Crystal record: LuTaP2 (P63/mmc)

This crystal was built from LuNbN2 (P63/mmc; itself a constructed crystal) by replacing Nb by Ta, then replacing N by P.

How was it computed?
We optimised the atoms and lattice with plane-wave r2SCAN in our DFT code, keeping the symmetry. For comparison we relaxed it with the hybrid HSE06 (our DFT code) and PBEsol (our DFT code).

Computing times, on virtual CPUs of a shared AMD EPYC server
Method | k-points | One run
r2SCAN (our DFT code) | 12×12×3 | 34 s on 1 CPU
PBEsol (our DFT code) | 12×12×3 | 17 s on 1 CPU
mBEEF (VASP) | 12×12×3 | not given
r2SCAN+rVV10 (our DFT code) | 12×12×3 | 22 s on 1 CPU
HSE06 (our DFT code) | 10×10×3 | 28 s on 6 CPUs
HISS (our DFT code) | 10×10×3 | 32 s on 6 CPUs
One run is the wall time to compute the 8-atom cell from scratch, at fixed geometry with those k-points, plus any analysis of its bands, orbitals and charges, which differs between methods.

The formation energy's elemental references include orthorhombic P. HSE06 tends to make a metal's bands too wide and its moments too large, so a GGA is often nearer to measurement. The density of states is a broadened average over interpolated bands, and can be 20% or more from the value at the Fermi level itself.

What does the calculation predict?
Formation energy (eV/atom): r2SCAN gives −1.241, HSE06 gives −1.257, PBEsol gives −1.169
Volume per atom (Å³): r2SCAN gives 17.93, HSE06 gives 17.91, PBEsol gives 17.48
Bulk modulus (GPa): HSE06 gives 145, PBEsol gives 145
Density of states at E_F (states/eV per atom): r2SCAN gives 0.05, HSE06 gives 0.04, PBEsol gives 0.07

It has no band gap in r2SCAN, and the states at the Fermi level are mainly Ta d and Lu d. It has none in HSE06 or HISS either.

What is known of its stability?
At 0 K, r2SCAN finds no imaginary vibration at the zone centre, though the machine-learned potential SevenNet-0 finds it unstable, with imaginary vibration in a supercell of 32 atoms (down to 52i cm⁻¹).

Where are the atoms?
{"space_group": "P63/mmc (No. 194)", "abc_angstrom": [3.625, 3.625, 12.602], "angles": [90, 90, 120], "sites": [["P", "4f", 0.6667, 0.3333, 0.1348], ["Ta", "2c", 0.3333, 0.6667, 0.25], ["Lu", "2a", 0, 0, 0]]}